Relaxed structures from a DFT study of these cases:
- an O vacancy near the interface of amorphous SiO2 on amorphous InGaZnO4
- an O vacancy with added H near the interface of amorphous SiO2 on amorphous InGaZnO4

They can include metastable forms and reference structures, such as a clean host or a free molecule. Learned potentials proposed many of the starting structures, and made any amorphous part.

A periodic cell (Ga20HIn20O149Si35Zn20, charge +3), relaxed in r2SCAN:
245
Lattice="11 0 0 0 11 0 0 0 26.3236" pbc="T T T"
O 6.935 4.55 0.01
Si 9.397 10.075 0.099
O 4.825 10.294 0.096
O 7.707 9.988 0.237
O 9.883 0.541 0.408
O 6.797 1.898 0.395
O 1.658 7.447 0.494
Zn 8.933 2.117 0.566
O 4.69 3.755 0.562
Zn 0.553 5.779 0.647
O 2.2 2.523 0.73
Ga 6.343 0.172 0.758
O 2.16 10.438 0.81
In 5.494 5.798 0.998
O 9.658 5.991 1.092
O 10.102 9.019 1.14
O 6.766 7.445 1.188
In 8.754 7.58 1.949
Ga 0.97 8.728 1.899
Zn 3.042 3.891 1.993
O 9.112 3.216 2.138
In 1.904 1.009 2.194
O 1.125 4.732 2.248
O 6.075 10.831 2.517
O 4.326 5.412 2.697
Zn 4.623 9.42 2.689
O 2.715 8.471 2.835
Ga 10.731 3.615 2.873
O 10.976 7.495 3.1
O 0.742 10.267 3.137
O 6.044 2.869 3.192
O 3.517 10.949 3.34
O 0.505 2.035 3.384
Zn 7.888 2.451 3.369
O 3.186 2.551 3.448
Zn 3.679 7.012 3.744
O 8.209 8.588 3.689
Ga 5.568 4.522 3.824
O 7.024 5.647 3.891
Zn 0.797 5.918 3.937
Zn 7.415 10.311 3.875
In 5.031 1.244 4.013
O 8.562 0.859 4.235
O 5.152 8.254 4.222
Ga 2.248 9.865 4.16
O 10.367 4.516 4.506
In 10.638 0.619 4.681
Zn 6.86 7.439 4.823
In 9.991 8.2 4.82
O 2.429 6.164 4.956
Ga 2.525 2.22 5.147
In 8.416 4.931 5.319
O 6.175 10.944 5.292
O 1.747 0.566 5.412
O 4.773 4.63 5.484
O 7.245 3.2 5.686
O 2.675 9.03 5.707
O 8.615 6.947 5.837
O 10.608 9.853 5.809
O 4.23 1.918 5.932
Zn 5.033 9.373 5.928
O 0.226 6.993 6.108
O 1.814 3.565 6.246
Ga 3.119 4.952 6.269
In 7.867 1.233 6.367
O 10.054 1.829 6.359
Zn 10.817 3.62 6.36
Ga 1.939 7.531 6.491
Ga 5.6 3.499 6.75
O 6.199 7.97 6.853
O 9.379 4.762 7.276
In 1.947 10.478 7.256
O 3.199 6.438 7.407
Ga 9.988 6.6 7.472
O 8.108 10.48 7.501
O 4.247 10.142 7.579
Ga 4.459 0.969 7.655
O 6.078 1.842 7.662
Zn 9.976 9.825 7.656
O 3.893 3.896 7.891
O 6.391 4.9 7.86
Zn 5.238 6.617 7.904
Ga 7.487 8.773 7.906
O 2.705 1.24 8.248
O 1.614 8.581 8.17
O 9.201 8.085 8.279
Zn 10.286 1.621 8.386
O 8.417 2.235 8.512
Ga 2.32 3.013 8.456
O 0.281 10.959 8.499
Ga 7.901 4.043 8.602
O 0.488 3.216 8.732
O 0.417 6.092 8.705
Ga 6.771 1.485 9.435
In 2.276 6.946 9.383
O 4.436 7.579 9.487
Ga 10.771 4.667 9.638
O 6.825 9.004 9.633
O 4.988 0.715 9.725
In 4.755 9.613 9.714
Zn 4.777 4.09 9.762
O 8.93 4.987 9.834
Zn 0.893 9.626 9.987
O 6.553 3.278 10.088
O 3.059 3.064 10.26
O 3.455 5.57 10.597
O 2.813 10.089 10.707
O 7.543 0.636 10.897
In 3.086 1.109 10.889
In 8.314 9.604 10.929
O 10.26 10.273 10.873
O 1.399 7.966 11.089
Ga 8.1 5.85 11.229
O 0.439 4.96 11.343
O 6.267 5.912 11.272
Ga 4.699 6.832 11.267
O 9.701 2.45 11.366
Zn 2.294 4.292 11.555
O 9.014 7.36 11.667
Ga 10.525 0.86 11.8
O 1.229 1.53 11.891
In 7.701 2.491 11.914
O 4.729 8.58 12.008
In 0.153 6.914 12.387
Zn 10.272 3.909 12.578
O 8.059 4.523 12.567
In 2.667 8.935 12.693
O 5.757 2.751 12.853
O 7.534 9.466 12.908
O 3.593 1.27 12.98
In 6.075 4.788 13.192
O 4.391 5.943 13.167
O 9.911 0.043 13.426
O 2.419 4.202 13.501
O 2.057 6.922 13.526
Ga 5.737 9.19 13.499
Zn 8.541 7.912 13.559
O 5.89 0.177 13.669
Si 5.022 1.539 13.682
O 10.231 5.571 13.716
O 10.4 8.398 13.735
O 1.379 10.18 13.72
Zn 7.905 0.141 13.885
In 1.767 2.032 13.873
Si 2.986 5.67 13.995
O 8.169 2.035 14.091
O 10.758 2.727 14.053
Si 10.856 9.896 14.143
O 6.672 7.592 14.366
O 4.114 9.159 14.499
Si 9.444 2.534 14.986
O 4.709 2.111 15.163
O 6.415 5.168 15.303
Si 9.807 5.424 15.255
O 9.098 4.01 15.584
O 3.362 5.646 15.585
O 8.667 6.576 15.586
Si 7.046 6.677 15.644
O 10.46 10.034 15.724
O 1.769 1.838 15.853
H 5.946 4.652 15.996
O 0.125 5.622 16.15
Si 4.039 9.599 16.071
O 9.724 1.534 16.223
O 5.402 10.442 16.337
O 2.713 10.418 16.44
O 7.933 10.685 16.378
Si 9.539 10.986 16.634
Si 4.844 2.272 16.766
Si 2.313 0.898 17.007
O 4.682 3.872 17.012
Si 3.56 5.072 17.089
O 6.516 7.147 17.065
O 4.159 8.353 17.075
Si 6.575 0.095 17.214
O 6.305 1.704 17.22
O 3.707 1.517 17.606
O 2.1 4.701 17.686
Si 0.635 5.434 17.655
Si 5.161 7.436 17.929
O 4.318 6.077 18.11
O 1.283 0.795 18.244
O 9.879 10.735 18.18
O 0.768 6.935 18.252
O 10.547 4.593 18.505
O 6.606 10.535 18.729
Si 10.886 0.682 19.035
O 10.082 2.076 19.187
O 5.73 8.098 19.303
O 2.704 8.103 19.634
Si 10.326 3.561 19.725
Si 1.248 7.389 19.71
Si 5.914 9.632 19.876
O 4.384 10.067 20.219
O 0.244 8.435 20.417
O 0.158 0.071 20.493
O 0.682 3.494 20.601
O 1.384 6.056 20.616
O 3.16 4.042 20.713
O 9.129 4.058 20.707
O 5.344 5.539 20.817
Si 3.361 8.981 20.825
Si 1.687 4.583 21.154
O 6.698 9.704 21.275
Si 0.608 9.759 21.299
Si 4.528 4.295 21.46
O 2.201 9.742 21.622
O 4.119 7.883 21.809
O 5.242 2.99 21.947
Si 5.078 6.638 21.997
Si 8.906 3.928 22.305
O 7.727 2.886 22.628
O 6.447 6.952 22.689
O 10.891 9.73 22.72
O 1.696 4.703 22.768
O 8.922 8.006 22.826
Si 6.811 10.318 22.798
O 6.111 0.779 22.904
O 4.201 5.326 22.876
O 10.277 3.475 23.012
O 8.52 5.37 22.981
O 8.401 10.58 23.018
Si 6.272 2.359 23.052
Si 7.934 6.844 23.31
Si 9.476 9.441 23.393
Si 2.793 5.019 23.882
O 6.202 9.342 23.904
O 5.837 2.908 24.512
Si 10.672 3.451 24.588
O 2.585 6.414 24.618
O 0.81 2.324 24.807
O 3.017 3.684 24.75
O 7.755 6.903 24.92
O 9.701 9.406 24.978
O 3.086 0.927 25.143
O 2.938 9.091 25.085
O 0.052 4.917 25.219
O 9.228 3.187 25.325
Si 2.303 2.345 25.444
Si 2.876 7.589 25.721
In 6.313 8.448 25.712
In 8.802 5.234 25.758
Si 3.234 10.478 25.918
Si 6.004 3.216 26.107
O 4.42 7.272 26.208

A periodic cell (Ga20HIn20O149Si35Zn20, charge +3), relaxed in r2SCAN:
245
Lattice="11 0 0 0 11 0 0 0 26.3236" pbc="T T T"
Si 9.394 10.089 0.107
O 7.703 10.002 0.208
O 9.863 0.564 0.399
O 6.779 1.906 0.357
O 4.657 3.771 0.536
O 1.648 7.45 0.475
Zn 8.931 2.142 0.618
O 2.188 2.534 0.708
Zn 0.548 5.774 0.652
Ga 6.34 0.179 0.756
O 2.22 10.482 0.795
In 5.474 5.82 1.007
O 9.657 6.007 1.067
O 6.787 7.433 1.144
O 10.09 9.026 1.141
Ga 0.952 8.697 1.939
Zn 2.997 3.902 2.022
In 8.757 7.576 1.968
In 1.911 1.013 2.199
O 9.057 3.252 2.165
O 1.099 4.731 2.245
O 6.062 10.805 2.496
O 4.31 5.404 2.687
Zn 4.618 9.406 2.739
O 2.698 8.458 2.837
Ga 10.701 3.615 2.881
O 6.011 2.858 3.144
O 10.942 7.475 3.102
O 0.746 10.257 3.117
O 0.447 2.007 3.318
O 3.519 10.938 3.345
O 3.146 2.535 3.443
Zn 7.865 2.486 3.459
O 8.195 8.586 3.687
Ga 5.563 4.509 3.814
Zn 3.66 7.001 3.761
O 7.02 5.634 3.88
Zn 7.409 10.309 3.878
In 5.031 1.236 4.017
Zn 0.763 5.907 3.992
O 8.557 0.849 4.234
O 5.145 8.221 4.225
Ga 2.236 9.874 4.173
O 10.354 4.506 4.511
In 10.635 0.621 4.68
Zn 6.851 7.422 4.84
In 9.97 8.201 4.838
O 2.422 6.145 4.958
Ga 2.544 2.212 5.175
In 8.402 4.928 5.348
O 6.157 10.918 5.276
O 1.749 0.558 5.396
O 4.766 4.604 5.468
O 7.249 3.164 5.606
O 2.683 9.018 5.701
O 8.599 6.945 5.827
O 10.634 9.848 5.795
O 4.248 1.91 5.93
Zn 5.028 9.356 5.946
O 0.226 6.982 6.094
O 1.82 3.567 6.232
Ga 3.128 4.947 6.282
In 7.891 1.228 6.379
O 10.069 1.823 6.355
Zn 10.83 3.614 6.392
Ga 1.939 7.526 6.503
Ga 5.596 3.48 6.742
O 6.203 7.957 6.854
O 9.397 4.757 7.265
In 1.968 10.468 7.263
O 3.214 6.44 7.401
Ga 10.015 6.582 7.49
O 8.134 10.45 7.452
O 6.099 1.826 7.641
O 4.247 10.124 7.591
Ga 4.478 0.948 7.686
Zn 10.001 9.814 7.655
O 6.441 4.893 7.777
O 3.911 3.896 7.894
Zn 5.257 6.6 7.925
Ga 7.502 8.758 7.899
O 2.714 1.244 8.212
O 1.615 8.566 8.162
O 9.221 8.074 8.261
Zn 10.302 1.614 8.404
O 8.431 2.228 8.49
Ga 2.341 3.008 8.481
O 0.299 10.953 8.49
Ga 7.892 4.035 8.628
O 0.503 3.215 8.717
O 0.445 6.072 8.694
Ga 6.784 1.476 9.431
In 2.301 6.941 9.394
O 4.463 7.55 9.505
Ga 10.777 4.659 9.642
O 6.853 9.015 9.619
O 4.998 0.706 9.706
Zn 4.78 4.091 9.818
O 8.937 5.012 9.813
In 4.779 9.586 9.756
O 6.564 3.28 10.044
Zn 0.911 9.627 10.004
O 3.076 3.042 10.268
O 3.459 5.548 10.589
O 2.83 10.085 10.704
O 7.552 0.635 10.885
In 3.106 1.097 10.93
In 8.34 9.588 10.94
O 10.277 10.286 10.857
O 1.412 7.962 11.082
Ga 8.103 5.844 11.245
O 9.713 2.444 11.331
O 0.449 4.956 11.334
O 6.275 5.861 11.289
Ga 4.715 6.79 11.32
Zn 2.295 4.282 11.562
O 9.009 7.363 11.681
Ga 10.544 0.87 11.798
O 1.247 1.543 11.894
In 7.709 2.489 11.912
O 4.755 8.578 11.998
In 0.157 6.918 12.385
O 8.112 4.493 12.541
Zn 10.257 3.909 12.568
In 2.688 8.915 12.711
O 5.769 2.755 12.834
O 7.562 9.489 12.89
O 3.608 1.279 13.001
O 4.395 5.923 13.141
In 6.135 4.776 13.33
O 9.929 0.055 13.415
O 2.421 4.197 13.501
O 2.069 6.916 13.521
Ga 5.763 9.189 13.511
Zn 8.542 7.926 13.611
O 5.902 0.186 13.678
Si 5.044 1.557 13.694
O 10.268 5.564 13.699
O 10.417 8.413 13.719
O 1.396 10.189 13.696
Zn 7.918 0.151 13.873
In 1.782 2.056 13.884
O 10.767 2.72 14.041
Si 3.006 5.664 13.991
O 8.184 2.044 14.089
Si 10.875 9.907 14.125
O 6.66 7.715 14.412
O 4.104 9.159 14.478
Si 9.456 2.554 14.983
O 4.729 2.145 15.167
Si 9.793 5.461 15.227
O 6.39 5.199 15.284
O 8.659 6.624 15.49
O 9.135 4.03 15.583
O 3.355 5.627 15.583
Si 7 6.632 15.597
O 10.483 10.051 15.71
O 1.799 1.818 15.865
O 0.103 5.703 16.135
Si 4.046 9.58 16.05
O 9.736 1.549 16.223
O 5.406 10.435 16.305
O 2.695 10.359 16.427
O 7.948 10.692 16.355
Si 9.55 10.997 16.61
Si 4.845 2.275 16.775
Si 2.344 0.85 16.993
Si 3.572 5.074 17.091
O 6.583 7.179 17.059
O 4.196 8.35 17.071
Si 6.578 0.095 17.172
O 6.314 1.699 17.223
O 4.534 3.79 17.171
O 3.761 1.393 17.593
Si 0.615 5.509 17.628
O 2.081 4.812 17.712
Si 5.218 7.416 17.884
O 4.349 6.083 18.109
O 1.319 0.774 18.249
O 9.893 10.74 18.163
O 0.693 7.007 18.261
O 10.535 4.641 18.478
O 6.622 10.517 18.692
Si 10.906 0.684 19.003
O 10.11 2.087 19.15
O 5.73 8.073 19.312
O 2.69 8.178 19.588
Si 10.315 3.582 19.659
Si 1.245 7.444 19.687
Si 5.951 9.611 19.832
O 4.44 10.089 20.244
O 0.17 0.097 20.483
O 0.261 8.454 20.471
O 0.644 3.541 20.588
O 1.461 6.101 20.578
O 3.126 3.991 20.706
O 9.11 4.057 20.654
O 5.39 5.484 20.802
Si 3.376 9.009 20.788
Si 1.653 4.623 21.119
O 6.758 9.704 21.231
Si 0.635 9.802 21.303
Si 4.456 4.355 21.442
H 4.681 2.1 21.496
O 2.239 9.784 21.611
O 4.118 7.856 21.749
O 5.114 2.876 21.902
Si 5.134 6.666 21.925
Si 8.918 3.99 22.249
O 7.622 3.045 22.549
O 6.501 6.969 22.604
O 1.682 4.743 22.733
O 10.931 9.804 22.736
Si 6.857 10.294 22.75
O 6.137 0.788 22.816
O 4.216 5.295 22.848
O 8.95 8.076 22.806
O 8.596 5.442 22.906
O 10.223 3.441 22.999
O 8.424 10.632 23.014
Si 6.343 2.327 23.124
Si 7.981 6.894 23.272
Si 9.516 9.498 23.397
Si 2.756 5.031 23.877
O 6.228 9.342 23.854
O 5.798 2.903 24.497
Si 10.635 3.444 24.582
O 2.602 6.436 24.59
O 2.991 3.681 24.706
O 0.785 2.325 24.784
O 7.758 6.915 24.87
O 9.719 9.439 24.978
O 3.08 0.949 25.087
O 2.933 9.109 25.063
O 0.037 4.911 25.191
O 9.193 3.189 25.324
Si 2.277 2.346 25.431
Si 2.87 7.613 25.714
In 6.31 8.473 25.7
In 8.783 5.25 25.759
Si 3.253 10.504 25.883
Si 5.98 3.23 26.124
O 4.417 7.296 26.195
O 6.899 4.572 26.284
O 4.864 10.327 26.308

A periodic cell (Ga20HIn20O149Si35Zn20, charge +3), relaxed in r2SCAN:
245
Lattice="11 0 0 0 11 0 0 0 26.3236" pbc="T T T"
O 4.869 10.313 0.007
Si 9.394 10.069 0.084
O 7.705 9.986 0.214
O 9.871 0.551 0.318
O 6.801 1.898 0.358
O 4.684 3.76 0.526
O 1.651 7.454 0.473
Zn 8.942 2.129 0.571
Zn 0.557 5.772 0.644
O 2.204 2.538 0.712
Ga 6.352 0.176 0.752
O 2.223 10.479 0.798
In 5.492 5.797 1.003
O 9.664 6.024 1.032
O 10.097 9.039 1.149
O 6.789 7.425 1.15
Ga 0.954 8.7 1.932
Zn 3.016 3.9 2.015
In 8.761 7.578 1.958
O 9.086 3.23 2.132
In 1.926 1.012 2.199
O 1.107 4.731 2.243
O 6.071 10.81 2.497
O 4.319 5.396 2.687
Zn 4.627 9.405 2.729
O 2.701 8.456 2.836
Ga 10.714 3.607 2.871
O 10.945 7.472 3.096
O 0.751 10.257 3.119
O 6.025 2.855 3.155
O 0.466 2.007 3.326
O 3.527 10.935 3.349
O 3.161 2.534 3.443
Zn 7.879 2.468 3.403
O 8.199 8.582 3.684
Ga 5.568 4.505 3.82
Zn 3.667 6.997 3.752
O 7.024 5.631 3.881
Zn 7.416 10.307 3.874
In 5.039 1.234 4.019
Zn 0.772 5.904 3.979
O 8.562 0.853 4.225
O 5.148 8.224 4.223
Ga 2.242 9.867 4.169
O 10.356 4.5 4.501
In 10.639 0.619 4.677
Zn 6.855 7.42 4.834
In 9.974 8.195 4.832
O 2.425 6.148 4.956
Ga 2.545 2.21 5.17
In 8.406 4.92 5.339
O 6.169 10.919 5.279
O 1.75 0.558 5.398
O 4.767 4.606 5.472
O 7.242 3.172 5.632
O 2.684 9.018 5.703
O 8.604 6.938 5.827
O 10.627 9.846 5.792
O 4.247 1.907 5.931
Zn 5.031 9.357 5.942
O 0.227 6.982 6.095
O 1.819 3.565 6.229
Ga 3.126 4.947 6.28
In 7.884 1.23 6.372
O 10.064 1.822 6.352
Zn 10.829 3.613 6.382
Ga 1.94 7.525 6.5
Ga 5.598 3.484 6.747
O 6.203 7.958 6.853
O 9.395 4.755 7.266
In 1.965 10.469 7.26
O 3.212 6.439 7.403
Ga 10.008 6.584 7.483
O 8.13 10.459 7.46
O 6.093 1.827 7.65
Zn 9.996 9.816 7.65
O 4.249 10.126 7.591
Ga 4.474 0.95 7.683
O 6.426 4.896 7.802
O 3.904 3.894 7.895
Zn 5.253 6.606 7.926
Ga 7.499 8.764 7.898
O 2.711 1.242 8.218
O 1.616 8.569 8.163
O 9.216 8.077 8.26
Zn 10.296 1.615 8.396
O 8.427 2.231 8.495
Ga 2.335 3.006 8.479
O 0.294 10.954 8.488
Ga 7.893 4.038 8.623
O 0.498 3.215 8.72
O 0.438 6.077 8.694
Ga 6.78 1.479 9.432
In 2.295 6.941 9.393
O 4.457 7.554 9.51
Ga 10.772 4.662 9.639
O 6.846 9.016 9.618
O 4.993 0.707 9.716
Zn 4.776 4.092 9.81
O 8.932 5.014 9.816
In 4.773 9.59 9.751
Zn 0.907 9.629 9.998
O 6.559 3.281 10.055
O 3.07 3.044 10.269
O 3.456 5.551 10.593
O 2.825 10.088 10.711
O 7.548 0.641 10.891
In 3.106 1.1 10.933
In 8.333 9.595 10.933
O 10.273 10.286 10.858
O 1.407 7.965 11.083
Ga 8.1 5.847 11.246
O 9.706 2.448 11.338
O 0.442 4.959 11.334
O 6.273 5.873 11.309
Ga 4.708 6.795 11.321
Zn 2.287 4.282 11.558
O 9.005 7.367 11.683
Ga 10.538 0.873 11.793
O 1.242 1.541 11.898
In 7.699 2.5 11.91
O 4.746 8.579 12.008
In 0.147 6.923 12.381
O 8.11 4.5 12.546
Zn 10.252 3.913 12.57
In 2.68 8.921 12.708
O 5.766 2.766 12.854
O 7.548 9.496 12.883
O 3.603 1.289 13.012
O 4.386 5.928 13.152
In 6.134 4.79 13.336
O 9.925 0.06 13.415
O 2.409 4.198 13.5
O 2.057 6.921 13.524
Ga 5.755 9.197 13.516
Zn 8.533 7.937 13.606
O 5.895 0.196 13.694
Si 5.038 1.568 13.708
O 10.263 5.57 13.704
O 10.408 8.416 13.719
O 1.392 10.19 13.707
Zn 7.912 0.16 13.857
In 1.772 2.054 13.888
O 10.764 2.728 14.048
Si 2.991 5.665 13.986
O 8.179 2.049 14.092
Si 10.867 9.911 14.125
O 6.669 7.735 14.432
O 4.097 9.175 14.486
Si 9.45 2.557 14.985
O 4.712 2.155 15.185
Si 9.791 5.461 15.23
O 6.38 5.217 15.293
O 8.663 6.624 15.514
O 9.129 4.032 15.589
O 3.325 5.621 15.586
Si 7.005 6.643 15.612
O 10.471 10.053 15.71
O 1.782 1.82 15.875
O 0.115 5.68 16.133
Si 4.041 9.595 16.057
O 9.732 1.554 16.228
O 5.388 10.466 16.319
O 7.935 10.705 16.356
O 2.69 10.371 16.451
Si 9.539 0.001 16.606
Si 4.838 2.284 16.79
Si 2.328 0.86 17.008
Si 3.569 5.088 17.088
O 6.584 7.183 17.077
O 4.2 8.36 17.068
Si 6.573 0.105 17.184
O 6.302 1.71 17.243
O 4.528 3.801 17.204
O 3.732 1.433 17.621
Si 0.612 5.492 17.629
O 2.087 4.796 17.748
Si 5.216 7.432 17.894
O 4.33 6.103 18.105
O 9.886 10.737 18.158
O 1.31 0.791 18.276
O 0.685 6.986 18.265
O 10.522 4.635 18.477
O 6.629 10.513 18.693
Si 10.886 0.676 19.012
O 10.1 2.085 19.161
O 5.714 8.084 19.325
O 2.666 8.214 19.559
Si 10.299 3.578 19.659
Si 1.234 7.473 19.672
Si 5.933 9.633 19.842
H 3.122 3.384 19.926
O 4.411 10.116 20.195
O 0.125 0.094 20.495
O 0.697 3.552 20.526
O 0.233 8.456 20.456
O 1.493 6.139 20.597
O 3.15 3.98 20.701
O 9.14 4.057 20.687
O 5.305 5.517 20.734
Si 3.352 9.053 20.761
Si 1.58 4.678 21.162
O 6.712 9.71 21.247
Si 0.602 9.799 21.311
Si 4.597 4.305 21.512
O 2.207 9.805 21.591
O 4.082 7.898 21.722
O 5.237 2.952 21.926
Si 5.098 6.705 21.85
Si 8.911 3.923 22.284
O 6.478 6.951 22.527
O 7.729 2.875 22.588
O 1.716 4.712 22.74
O 10.907 9.754 22.742
O 4.179 5.325 22.804
O 8.949 7.995 22.798
Si 6.822 10.291 22.778
O 6.12 0.757 22.91
O 8.512 5.366 22.934
O 10.29 3.489 22.989
O 8.407 10.564 23.017
Si 6.295 2.33 23.056
Si 7.929 6.848 23.251
Si 9.487 9.427 23.395
O 6.213 9.28 23.849
Si 2.792 5.038 23.89
O 5.848 2.927 24.483
Si 10.684 3.465 24.579
O 2.61 6.449 24.578
O 3.023 3.692 24.715
O 0.823 2.335 24.775
O 7.689 6.881 24.847
O 9.693 9.353 24.978
O 3.104 0.95 25.102
O 2.944 9.109 25.068
O 0.098 4.928 25.18
O 9.241 3.214 25.313
Si 2.309 2.35 25.435
In 8.781 5.256 25.733
Si 2.877 7.614 25.72
In 6.302 8.46 25.706
Si 3.265 10.503 25.89
Si 6.006 3.22 26.095
O 4.415 7.281 26.209
O 6.934 4.552 26.32

A periodic cell (Ga20HIn20O149Si35Zn20, charge +3), relaxed in r2SCAN:
245
Lattice="11 0 0 0 11 0 0 0 26.3236" pbc="T T T"
O 6.919 4.557 0.006
Si 9.381 10.082 0.109
O 4.809 10.303 0.1
O 7.69 9.994 0.234
O 9.861 0.551 0.408
O 6.779 1.905 0.377
O 1.649 7.45 0.49
Zn 8.915 2.129 0.576
O 4.673 3.765 0.559
Zn 0.548 5.78 0.644
O 2.189 2.524 0.725
Ga 6.329 0.181 0.756
O 2.144 10.44 0.806
In 5.485 5.804 1.002
O 9.655 5.995 1.089
O 10.089 9.03 1.15
O 6.769 7.442 1.184
Ga 0.967 8.732 1.901
Zn 3.037 3.893 1.994
In 8.755 7.577 1.959
O 9.1 3.226 2.147
In 1.905 1.012 2.195
O 1.123 4.734 2.242
O 6.078 10.833 2.514
O 4.327 5.413 2.7
Zn 4.624 9.42 2.684
O 2.712 8.472 2.83
Ga 10.727 3.618 2.871
O 10.974 7.495 3.096
O 0.744 10.268 3.137
O 6.043 2.869 3.177
O 3.519 10.949 3.331
O 0.498 2.035 3.371
O 3.184 2.549 3.444
Zn 7.889 2.462 3.399
Zn 3.68 7.015 3.743
O 8.208 8.585 3.695
Ga 5.575 4.521 3.819
O 7.032 5.648 3.892
Zn 0.802 5.92 3.938
Zn 7.418 10.31 3.871
In 5.038 1.242 4.007
O 8.569 0.853 4.232
O 5.155 8.253 4.21
Ga 2.252 9.867 4.157
O 10.372 4.522 4.502
In 10.646 0.619 4.676
Zn 6.861 7.436 4.825
In 9.996 8.2 4.823
O 2.436 6.161 4.954
Ga 2.541 2.218 5.151
In 8.421 4.935 5.327
O 6.177 10.938 5.286
O 1.759 0.565 5.407
O 4.782 4.621 5.478
O 7.259 3.19 5.659
O 2.687 9.028 5.701
O 8.624 6.95 5.845
O 10.619 9.854 5.803
O 4.246 1.913 5.93
Zn 5.036 9.367 5.921
O 0.237 6.997 6.106
O 1.831 3.565 6.242
O 10.069 1.835 6.345
Ga 3.135 4.953 6.267
In 7.884 1.23 6.36
Zn 10.836 3.626 6.351
Ga 1.952 7.529 6.491
Ga 5.611 3.492 6.745
O 6.207 7.961 6.837
O 9.399 4.759 7.269
In 1.973 10.477 7.252
O 3.217 6.439 7.401
Ga 10.007 6.599 7.476
O 8.124 10.475 7.487
O 4.262 10.13 7.579
Ga 4.487 0.954 7.655
O 6.102 1.833 7.652
Zn 9.994 9.83 7.652
O 6.426 4.899 7.824
O 3.917 3.897 7.89
Zn 5.261 6.606 7.91
Ga 7.503 8.763 7.878
O 2.735 1.236 8.248
O 1.636 8.579 8.171
O 9.219 8.089 8.28
Zn 10.314 1.627 8.368
O 8.441 2.226 8.501
Ga 2.347 3.01 8.458
O 0.306 10.964 8.481
Ga 7.92 4.038 8.592
O 0.515 3.216 8.723
O 0.436 6.09 8.699
Ga 6.804 1.459 9.425
In 2.304 6.934 9.383
O 4.467 7.55 9.499
Ga 10.787 4.663 9.633
O 6.846 8.996 9.604
O 5.026 0.692 9.721
In 4.778 9.585 9.723
Zn 4.795 4.086 9.781
O 8.944 4.99 9.822
O 6.575 3.269 10.049
Zn 0.925 9.609 9.964
O 3.086 3.05 10.259
O 3.471 5.549 10.582
O 2.835 10.081 10.698
O 10.292 10.259 10.837
O 7.591 0.634 10.904
In 3.116 1.096 10.877
In 8.361 9.55 10.881
O 1.417 7.958 11.079
Ga 8.116 5.843 11.235
O 9.738 2.454 11.34
O 0.464 4.955 11.33
O 6.29 5.881 11.312
Ga 4.717 6.792 11.303
Zn 2.314 4.283 11.552
Ga 10.555 0.858 11.742
O 9.033 7.353 11.675
In 7.722 2.545 11.848
O 1.257 1.523 11.873
O 4.74 8.568 12.001
In 0.163 6.911 12.378
Zn 10.297 3.902 12.571
O 8.126 4.511 12.554
In 2.679 8.924 12.683
O 5.788 2.76 12.813
O 7.552 9.452 12.831
O 3.62 1.28 12.977
O 4.391 5.921 13.142
In 6.137 4.791 13.314
O 9.943 0.059 13.377
O 2.42 4.193 13.499
O 2.066 6.923 13.514
Ga 5.761 9.175 13.488
Zn 7.932 0.176 13.637
Si 5.066 1.55 13.639
Zn 8.543 7.92 13.595
O 5.912 0.174 13.652
O 10.301 5.542 13.71
O 10.417 8.415 13.716
O 1.403 10.195 13.71
In 1.788 2.031 13.853
Si 2.997 5.668 13.982
O 8.177 2.031 14.073
O 10.785 2.699 14.063
Si 10.873 9.912 14.107
O 6.657 7.723 14.417
O 4.111 9.182 14.482
Si 9.451 2.536 14.96
O 4.796 2.144 15.136
Si 9.789 5.443 15.225
O 6.384 5.192 15.285
O 8.653 6.609 15.461
O 9.107 4.009 15.565
O 3.331 5.654 15.579
Si 6.997 6.629 15.592
O 10.466 10.077 15.69
O 1.922 1.84 15.847
Si 4.035 9.583 16.05
O 9.66 1.554 16.241
O 0.069 5.676 16.167
O 5.364 10.521 16.316
O 2.676 10.341 16.449
O 7.94 10.668 16.455
Si 9.554 10.99 16.632
Si 4.706 2.316 16.711
Si 2.341 0.836 17.001
H 7.074 2.328 17.069
O 4.484 3.812 17.139
Si 3.532 5.128 17.094
O 6.603 7.173 17.06
O 4.247 8.377 17.075
O 6.314 1.741 17.224
Si 6.568 10.99 17.223
O 3.796 1.352 17.593
O 2.061 4.842 17.724
Si 0.573 5.503 17.669
Si 5.247 7.426 17.904
O 4.361 6.099 18.092
O 1.306 0.826 18.231
O 9.926 10.735 18.172
O 0.629 7 18.292
O 10.516 4.604 18.506
O 6.532 10.579 18.761
Si 10.913 0.697 19.032
O 10.084 2.08 19.169
O 5.765 8.099 19.304
O 2.631 8.108 19.641
Si 10.318 3.567 19.721
Si 1.165 7.414 19.738
Si 5.878 9.617 19.904
O 4.345 10.039 20.223
O 0.199 0.1 20.491
O 0.189 8.464 20.476
O 0.67 3.497 20.6
O 1.312 6.069 20.625
O 9.106 4.037 20.698
O 3.138 4.083 20.696
O 5.353 5.528 20.821
Si 3.319 8.957 20.834
Si 1.662 4.603 21.151
O 6.672 9.726 21.289
Si 0.594 9.79 21.331
Si 4.508 4.298 21.453
O 2.185 9.727 21.661
O 4.096 7.857 21.793
O 5.202 2.979 21.934
Si 5.075 6.63 21.995
Si 8.884 3.932 22.299
O 7.691 2.904 22.622
O 6.442 6.976 22.674
O 10.86 9.808 22.742
O 1.686 4.712 22.764
O 8.917 8.029 22.825
Si 6.778 10.33 22.819
O 6.079 0.79 22.918
O 4.194 5.323 22.874
O 8.513 5.388 22.948
O 10.251 3.475 23.01
O 8.365 10.595 23.046
Si 6.239 2.372 23.052
Si 7.931 6.858 23.297
Si 9.454 9.464 23.409
Si 2.783 5.021 23.881
O 6.164 9.346 23.912
O 5.806 2.932 24.506
Si 10.653 3.456 24.587
O 2.583 6.417 24.616
O 3.001 3.683 24.744
O 0.792 2.329 24.802
O 7.747 6.905 24.906
O 9.685 9.406 24.99
O 3.067 0.928 25.135
O 2.929 9.094 25.082
O 0.039 4.922 25.211
O 9.211 3.195 25.327
Si 2.285 2.345 25.441
Si 2.869 7.593 25.721
In 6.307 8.45 25.718
In 8.789 5.242 25.762
Si 3.22 10.481 25.916
Si 5.985 3.227 26.103
O 4.413 7.279 26.211
